Relaxed surfaces of CeN2Zr3C2 (P63mc)

Miller indices refer to the conventional cell with roughly a = 3.3 Å, c = 22.8 Å. A slab's termination, or an adsorbate's site, needn't be the most stable one. Unless it was free, the lattice is the bulk crystal's, which may come from another functional.

A (10-10) slab (16 C, 8 Ce, 16 N and 24 Zr atoms, net moment 1.5 μB), relaxed in r2SCAN:
64
Lattice="3.3473 0 0 0 22.2217 0 0 0 32.0069" pbc="T T F"
Zr 0 2.925 8.116
N 1.674 1.459 8.782
C 1.674 4.254 8.825
Ce 0 22.212 9.658
Zr 0 5.516 9.901
Zr 1.674 2.838 10.783
C 1.674 6.918 10.754
N 1.674 20.773 10.845
N 0 1.421 11.655
C 0 4.228 11.72
Zr 0 8.146 11.721
Zr 0 19.5 11.875
N 1.674 9.561 12.55
Ce 1.674 0.11 12.706
Zr 1.674 5.52 12.685
C 1.674 18.176 12.704
Ce 0 11.157 13.328
C 0 6.982 13.581
N 0 20.695 13.629
Zr 0 2.891 13.673
Zr 0 16.844 13.712
Zr 1.674 8.291 14.501
N 1.674 12.487 14.487
C 1.674 15.444 14.525
C 1.674 4.253 14.621
N 1.674 1.553 14.682
Zr 1.674 19.443 14.666
Zr 0 14.06 15.35
N 0 9.673 15.369
Zr 0 5.588 15.505
Ce 0 0.111 15.619
C 0 18.123 15.56
C 1.674 7.013 16.447
Ce 1.674 11.222 16.388
Zr 1.674 16.698 16.502
N 1.674 20.783 16.638
Zr 1.674 2.949 16.657
Zr 0 8.332 17.341
N 0 12.663 17.325
C 0 15.363 17.386
N 0 1.377 17.52
C 0 4.333 17.482
Zr 0 19.402 17.506
Zr 1.674 5.733 18.295
Zr 1.674 14.002 18.334
N 1.674 9.584 18.378
C 1.674 18.092 18.426
Ce 1.674 0.046 18.679
C 0 7.065 19.303
Ce 0 11.221 19.301
Zr 0 16.631 19.322
N 0 20.672 19.457
Zr 1.674 8.389 20.132
C 1.674 15.339 20.287
Zr 1.674 19.256 20.286
N 1.674 12.532 20.352
N 0 9.662 21.162
Zr 0 13.948 21.224
C 0 18.029 21.253
Zr 1.674 16.627 22.106
Ce 1.674 11.102 22.349
N 0 12.569 23.225
C 0 15.365 23.182
Zr 1.674 14.035 23.891

A (10-17) slab (20 C, 10 Ce, 20 N and 30 Zr atoms, net moment 6.3 μB), relaxed in r2SCAN with the first 29 atoms held:
80
Lattice="3.3473 0 0 1.6737 30.0928 0 0 0 25.9607" pbc="T T F"
N 3.347 0.569 11.228
Ce 3.347 17.766 11.229
C 3.347 23.466 11.2
N 1.674 19.489 11.494
Zr 3.347 21.163 11.715
Zr 1.674 28.366 11.749
Zr 1.674 5.791 12.071
C 3.347 7.443 12.271
C 1.674 26.131 12.325
Zr 1.674 9.062 12.441
N 1.674 3.465 12.564
C 3.347 10.759 12.682
Zr 1.674 12.342 12.819
Zr 1.674 23.783 12.798
Ce 1.674 1.091 13.013
N 3.347 13.987 13.012
C 1.674 21.512 13.341
Ce 1.674 15.811 13.37
N 3.347 28.707 13.369
N 3.347 17.534 13.635
Zr 1.674 19.209 13.855
Zr 3.347 26.411 13.889
Zr 3.347 3.836 14.212
C 1.674 5.488 14.411
C 3.347 24.177 14.466
Zr 3.347 7.107 14.582
N 3.347 1.51 14.705
C 1.674 8.805 14.823
Zr 3.347 21.828 14.938
Zr 1.674 9.647 8.006
C 3.347 11.139 8.008
C 1.674 29.665 8.227
Zr 1.674 12.931 8.312
N 1.674 7.442 8.414
C 3.347 14.57 8.415
Ce 1.674 5.152 8.569
Zr 1.674 16.184 8.709
Zr 1.674 27.63 8.689
N 3.347 17.813 8.831
Ce 1.674 19.767 8.973
C 1.674 25.254 9.201
N 1.674 2.951 9.306
N 3.347 21.447 9.266
Zr 1.674 0.211 9.399
Zr 1.674 23.126 9.639
Zr 3.347 7.751 9.948
C 3.347 28.004 10.126
N 3.347 5.447 10.227
C 1.674 9.435 10.194
Zr 3.347 11.012 10.388
C 1.674 12.682 10.525
Zr 3.347 25.69 10.637
Zr 3.347 14.28 10.745
Ce 3.347 3.018 10.761
N 1.674 15.914 10.804
Zr 3.347 10.388 14.967
N 1.674 11.983 15.25
Ce 1.674 29.23 15.273
Ce 3.347 13.787 15.488
C 3.347 19.577 15.561
N 1.674 15.511 15.75
N 1.674 26.75 15.701
Zr 3.347 17.275 15.976
Zr 1.674 24.488 15.991
Zr 1.674 1.928 16.28
C 3.347 3.514 16.597
Zr 1.674 5.188 16.63
N 3.347 29.85 16.632
C 1.674 22.251 16.707
C 3.347 6.866 16.929
Zr 1.674 8.431 17.002
Zr 1.674 19.792 17.028
N 3.347 10.088 17.32
C 1.674 17.591 17.452
N 3.347 24.732 17.528
Ce 3.347 27.044 17.455
Ce 1.674 11.79 17.694
Zr 1.674 15.382 17.893
N 3.347 14.056 17.964
Zr 3.347 22.767 18.055

A (0001) slab (8 C, 4 Ce, 8 N and 12 Zr atoms, net moment 2.7 μB), relaxed in r2SCAN with the first 22 atoms held:
32
Lattice="3.3473 0 0 0 5.7977 0 0 0 37.8017" pbc="T T F"
C 0 0 11.98
C 1.674 2.899 11.98
Zr 1.674 0.966 13.29
Zr 0 3.865 13.29
C 0 1.933 14.707
C 1.674 4.831 14.707
Zr 0 0 15.968
Zr 1.674 2.899 15.968
N 1.674 0.966 17.312
N 0 3.865 17.312
Ce 0 1.933 18.901
Ce 1.674 4.831 18.901
N 0 0 20.351
N 1.674 2.899 20.351
Zr 1.674 0.966 21.737
Zr 0 3.865 21.737
C 0 0 23.091
C 1.674 2.899 23.091
Zr 0 1.933 24.401
Zr 1.674 4.831 24.401
C 1.674 0.966 25.817
C 0 3.865 25.817
Ce 1.674 1.095 7.956
N 0 0.106 9.182
N 1.674 2.72 9.325
Zr 1.674 4.779 10.577
Zr 0 1.939 10.652
Zr 1.674 2.874 27.03
Zr 0 0.042 27.151
N 0 2.038 28.308
N 1.674 4.668 28.486
Ce 0 3.642 29.745

A (10-15) slab (20 C, 10 Ce, 20 N and 30 Zr atoms, net moment 4.2 μB), relaxed in r2SCAN with the first 29 atoms held:
80
Lattice="3.3473 0 0 1.6737 26.5309 0 0 0 27.1764" pbc="T T F"
N 3.347 7.414 11.82
Zr 1.674 2.159 11.853
C 1.674 23.766 12.102
Ce 3.347 5.144 12.646
C 1.674 0.047 12.783
N 3.347 16.287 12.992
N 3.347 19.888 13.034
Zr 1.674 21.576 12.981
Zr 1.674 14.633 13.067
Ce 1.674 18.145 13.051
Zr 1.674 11.334 13.223
C 3.347 13.048 13.187
C 3.347 9.709 13.316
N 3.347 2.757 13.397
Zr 1.674 8.047 13.386
Zr 3.347 24.336 13.628
N 1.674 5.831 14.248
Zr 3.347 0.575 14.281
C 3.347 22.182 14.53
Ce 1.674 3.56 15.074
C 1.674 24.994 15.211
N 1.674 14.703 15.42
Zr 3.347 19.993 15.409
Zr 3.347 13.049 15.495
Ce 3.347 16.561 15.479
N 1.674 18.304 15.462
C 1.674 11.465 15.615
C 1.674 8.125 15.744
Zr 3.347 9.751 15.651
Ce 3.347 8.284 7.691
Ce 1.674 21.279 8.03
N 3.347 22.997 8.066
C 1.674 3.058 8.188
N 3.347 19.388 8.237
Zr 1.674 24.571 8.299
C 3.347 16.155 8.36
Zr 1.674 17.764 8.399
C 3.347 12.788 8.485
Zr 1.674 14.525 8.514
Zr 1.674 11.296 8.616
N 3.347 6.354 8.72
Zr 1.674 1.097 8.884
Zr 3.347 3.82 9.243
N 1.674 8.941 9.216
C 3.347 25.316 9.631
Ce 1.674 6.697 10.196
C 3.347 1.61 10.33
N 1.674 17.834 10.514
N 1.674 21.426 10.489
Zr 3.347 23.12 10.55
Ce 3.347 19.726 10.625
C 1.674 14.591 10.747
Zr 3.347 16.205 10.714
Zr 3.347 9.632 10.947
C 1.674 11.251 10.877
Zr 3.347 12.919 10.854
N 1.674 4.391 11.067
Zr 1.674 25.913 11.213
Zr 3.347 6.483 15.752
N 1.674 1.214 15.892
Zr 1.674 22.778 16.012
N 3.347 4.287 16.622
Zr 3.347 25.637 16.642
C 1.674 20.655 16.959
C 3.347 23.507 17.739
Zr 1.674 11.437 17.813
N 3.347 13.086 17.828
N 3.347 16.432 17.751
Ce 3.347 1.938 17.901
Zr 1.674 18.395 17.948
Zr 1.674 8.206 17.974
C 3.347 9.893 17.993
Ce 1.674 14.829 18.045
Zr 1.674 4.978 18.097
N 1.674 26.073 18.12
C 3.347 6.585 18.159
Zr 3.347 21.134 18.336
N 1.674 3.031 18.799
C 3.347 19.165 18.995
Zr 1.674 24.267 18.952

A (10-16) slab (20 C, 10 Ce, 20 N and 30 Zr atoms, net moment 6.2 μB), relaxed in r2SCAN with the first 32 atoms held:
80
Lattice="3.3473 0 0 0 28.2193 0 0 0 26.7614" pbc="T T F"
Zr 1.674 10.444 11.362
C 0 12.106 11.436
C 1.674 26.215 11.436
Zr 1.674 13.733 11.483
Zr 0 2.923 11.611
C 0 15.444 11.595
Zr 1.674 17.033 11.611
N 0 18.687 11.679
Ce 1.674 20.534 11.897
N 1.674 8.162 12.03
N 0 22.272 12.03
Zr 1.674 23.958 12.123
C 0 0.739 12.356
Ce 1.674 5.829 12.658
Zr 0 26.652 13.005
N 1.674 3.386 13.201
Zr 0 8.657 13.645
C 1.674 10.319 13.719
C 0 24.429 13.719
Zr 0 11.947 13.765
Zr 1.674 1.136 13.894
C 1.674 13.657 13.877
Zr 0 15.246 13.894
N 1.674 16.9 13.962
Ce 0 18.747 14.18
N 0 6.375 14.313
N 1.674 20.485 14.313
Zr 0 22.171 14.406
C 1.674 27.171 14.638
Ce 0 4.042 14.941
Zr 1.674 24.865 15.287
N 0 1.6 15.483
C 0 3.961 8.014
Ce 1.674 9.409 8.011
Zr 0 1.954 8.619
N 1.674 7.393 8.834
Zr 1.674 4.664 9.132
C 1.674 13.822 9.149
Zr 0 12.311 9.168
Zr 0 15.55 9.333
C 1.674 17.209 9.321
C 0 27.856 9.298
Zr 0 18.815 9.513
N 1.674 20.431 9.499
Ce 0 22.379 9.497
N 0 9.91 9.594
N 1.674 24.072 9.654
Zr 0 25.766 9.899
C 1.674 2.441 10.021
Ce 0 7.557 10.332
Zr 1.674 0.175 10.717
N 0 5.165 10.985
Zr 1.674 6.909 15.87
C 0 8.559 16.018
Zr 1.674 10.176 16.013
C 1.674 22.67 16.08
Zr 0 27.662 16.119
C 0 11.881 16.174
Zr 1.674 13.472 16.183
N 0 15.082 16.337
Ce 1.674 16.898 16.45
N 1.674 4.644 16.542
N 0 18.63 16.583
Zr 1.674 20.404 16.67
C 0 25.428 17.017
Zr 0 22.993 17.518
Ce 1.674 2.164 17.611
N 1.674 27.964 17.633
Zr 0 5.198 18.069
C 0 20.836 18.117
Zr 0 8.446 18.232
C 1.674 6.802 18.271
Zr 1.674 26.072 18.297
C 1.674 10.129 18.398
Zr 0 11.688 18.361
N 1.674 13.361 18.547
N 0 3.191 18.588
Zr 0 18.666 18.729
Ce 0 15.086 18.801
N 1.674 17.348 18.904

A (10-16) slab (20 C, 10 Ce, 20 N and 30 Zr atoms, net moment 6.1 μB), relaxed in r2SCAN with the first 30 atoms held:
80
Lattice="3.3473 0 0 0 28.2193 0 0 0 26.5494" pbc="T T F"
Ce 0 4.042 11.368
Zr 1.674 24.865 11.715
N 0 1.6 11.911
Zr 1.674 6.871 12.356
C 0 8.532 12.429
C 1.674 22.642 12.429
Zr 1.674 10.16 12.476
C 0 11.871 12.588
Zr 1.674 13.459 12.604
Zr 0 27.569 12.604
N 0 15.114 12.672
Ce 1.674 16.96 12.89
N 1.674 4.588 13.024
N 0 18.698 13.024
Zr 1.674 20.385 13.116
C 0 25.385 13.349
Ce 1.674 2.255 13.651
Zr 0 23.078 13.998
N 1.674 28.032 14.194
Zr 0 5.084 14.638
C 1.674 6.746 14.712
C 0 20.855 14.712
Zr 0 8.373 14.759
C 1.674 10.084 14.871
Zr 0 11.673 14.887
Zr 1.674 25.782 14.887
N 1.674 13.327 14.955
Ce 0 15.174 15.173
N 0 2.802 15.306
N 1.674 16.911 15.306
C 0 11.896 7.894
Zr 1.674 10.413 8.001
C 0 15.339 8.04
Zr 1.674 13.702 8.059
Ce 1.674 20.528 8.128
C 1.674 25.838 8.121
Zr 1.674 16.964 8.215
N 0 18.592 8.199
Zr 0 2.741 8.28
N 0 22.181 8.354
N 1.674 8.254 8.561
Zr 1.674 23.861 8.65
C 0 0.83 8.902
Ce 1.674 6.066 8.895
Zr 0 26.616 9.248
N 1.674 3.338 9.524
Zr 0 8.677 10.106
C 1.674 10.357 10.207
C 0 24.341 10.189
Zr 1.674 1.048 10.346
Zr 0 11.951 10.277
C 1.674 13.622 10.283
N 1.674 16.862 10.327
Zr 0 15.231 10.388
N 0 6.381 10.581
Ce 0 18.757 10.6
N 1.674 20.479 10.581
Zr 0 22.162 10.832
C 1.674 27.157 11.089
Zr 0 18.578 15.374
C 1.674 23.603 15.63
Ce 0 0.49 16.023
Zr 1.674 21.335 16.237
N 0 26.326 16.596
Zr 1.674 3.341 16.834
Zr 1.674 6.618 16.949
C 0 4.956 17.03
C 0 8.313 17.113
Zr 1.674 9.881 17.067
C 1.674 19.108 17.078
N 0 11.549 17.234
N 1.674 1.228 17.331
Zr 0 23.915 17.326
Ce 1.674 13.284 17.487
Zr 1.674 16.745 17.545
N 0 15.346 17.604
C 0 21.688 17.74
Ce 1.674 26.672 18.309
Zr 0 19.727 18.365
N 1.674 24.692 18.506

A (10-17) slab (20 C, 10 Ce, 20 N and 30 Zr atoms, net moment 6 μB), relaxed in r2SCAN with the first 29 atoms held:
80
Lattice="3.3473 0 0 1.6737 30.0928 0 0 0 26.249" pbc="T T F"
Ce 3.347 6.955 11.195
N 1.674 19.851 11.194
C 3.347 27.376 11.523
N 3.347 4.479 11.551
Ce 3.347 21.676 11.552
N 1.674 23.398 11.816
Zr 3.347 25.073 12.037
Zr 3.347 2.183 12.071
Zr 1.674 9.701 12.394
C 3.347 11.352 12.593
C 1.674 30.041 12.648
Zr 1.674 12.972 12.763
N 1.674 7.375 12.887
C 3.347 14.669 13.005
Zr 1.674 16.252 13.142
Zr 1.674 27.692 13.12
Ce 1.674 5 13.336
N 3.347 17.896 13.335
N 1.674 2.524 13.691
Ce 1.674 19.721 13.692
C 1.674 25.421 13.664
N 3.347 21.444 13.957
Zr 1.674 0.228 14.212
Zr 1.674 23.118 14.178
Zr 3.347 7.746 14.534
C 1.674 9.397 14.734
C 3.347 28.086 14.789
Zr 3.347 11.017 14.904
N 3.347 5.42 15.027
Zr 3.347 5.788 7.997
Zr 1.674 13.574 8.33
C 3.347 15.063 8.338
C 3.347 3.788 8.473
N 1.674 11.361 8.721
Zr 1.674 16.86 8.651
C 3.347 18.496 8.758
Ce 1.674 9.148 8.885
Zr 3.347 1.412 9.015
Zr 1.674 20.108 9.063
N 3.347 21.728 9.163
N 1.674 6.299 9.261
Ce 1.674 23.691 9.306
C 1.674 29.27 9.479
N 3.347 25.397 9.567
Zr 1.674 4.056 9.963
Zr 1.674 27.053 9.951
Zr 3.347 11.67 10.284
C 1.674 1.804 10.413
C 1.674 13.345 10.519
N 3.347 9.346 10.587
Zr 3.347 14.929 10.715
C 1.674 16.599 10.86
Zr 3.347 29.607 10.975
Zr 3.347 18.195 11.089
C 1.674 12.704 15.184
Zr 3.347 14.296 15.301
Zr 3.347 25.782 15.281
Ce 3.347 3.056 15.54
N 1.674 15.891 15.593
Ce 3.347 17.699 15.815
C 3.347 23.499 15.879
N 3.347 0.645 15.975
N 1.674 19.429 16.088
Zr 3.347 21.235 16.346
Zr 1.674 28.261 16.513
Zr 1.674 5.835 16.59
C 1.674 25.997 16.773
N 1.674 3.686 16.913
C 3.347 7.429 16.913
Zr 1.674 9.093 16.956
C 3.347 10.766 17.257
Zr 1.674 12.329 17.343
Zr 1.674 23.873 17.255
Ce 1.674 0.856 17.691
N 3.347 13.99 17.659
N 3.347 28.956 17.736
C 1.674 21.474 17.802
Ce 1.674 15.68 18.031
Zr 1.674 19.303 18.241
N 3.347 17.987 18.283

A (10-15) slab (20 C, 10 Ce, 20 N and 30 Zr atoms, net moment 8.6 μB), relaxed in r2SCAN with the first 22 atoms held:
80
Lattice="3.3473 0 0 1.6737 26.5309 0 0 0 27.4707" pbc="T T F"
Zr 3.347 2.556 11.743
Zr 1.674 5.326 12.397
N 3.347 10.582 12.364
C 3.347 0.403 12.646
Ce 3.347 8.311 13.19
C 1.674 3.214 13.326
N 3.347 19.454 13.536
Zr 1.674 24.744 13.525
Zr 1.674 17.8 13.611
Ce 1.674 21.313 13.594
N 3.347 23.055 13.578
C 3.347 16.216 13.731
Zr 1.674 14.502 13.767
N 3.347 5.925 13.941
Zr 1.674 11.214 13.93
C 3.347 12.876 13.86
Zr 1.674 0.972 14.171
Zr 3.347 3.743 14.825
N 1.674 8.998 14.792
C 3.347 25.35 15.074
Ce 1.674 6.727 15.618
C 3.347 1.631 15.754
C 3.347 3.189 8.064
Ce 3.347 11.512 8.23
Ce 1.674 24.467 8.535
N 3.347 26.135 8.615
C 1.674 6.306 8.745
Zr 3.347 1.281 8.789
N 3.347 22.565 8.785
C 3.347 19.337 8.914
C 3.347 15.973 9.037
Zr 1.674 20.941 8.95
Zr 1.674 17.705 9.072
Zr 1.674 4.13 9.192
N 3.347 9.616 9.247
Zr 1.674 14.484 9.168
N 1.674 12.133 9.767
Zr 3.347 6.883 9.881
C 1.674 1.883 10.284
Ce 1.674 9.869 10.714
C 3.347 4.781 10.927
N 1.674 24.621 11
N 1.674 21.016 11.067
Zr 3.347 26.314 11.113
Ce 3.347 22.917 11.159
C 1.674 17.768 11.304
Zr 3.347 19.382 11.267
C 1.674 14.427 11.426
Zr 3.347 16.096 11.408
Zr 3.347 12.805 11.494
N 1.674 7.553 11.616
Ce 3.347 19.687 15.985
N 1.674 21.507 16.046
Zr 3.347 23.156 15.954
Zr 3.347 16.234 16.051
N 1.674 17.866 16.075
Zr 3.347 12.93 16.154
C 1.674 14.647 16.168
Zr 3.347 9.665 16.297
C 1.674 11.32 16.3
N 1.674 4.367 16.436
Zr 1.674 25.942 16.545
Zr 1.674 2.264 17.193
N 3.347 7.465 17.168
C 1.674 23.833 17.582
C 1.674 0.075 18.238
Zr 1.674 21.489 18.24
Ce 3.347 5.099 18.447
Zr 1.674 14.626 18.363
N 3.347 16.298 18.404
N 3.347 20.065 18.399
Zr 1.674 11.395 18.516
C 3.347 13.082 18.536
Ce 1.674 18.036 18.543
Zr 1.674 8.149 18.637
N 3.347 2.659 18.675
C 3.347 9.766 18.695
Zr 3.347 24.423 18.885
N 1.674 6.2 19.34
Zr 3.347 0.845 19.497
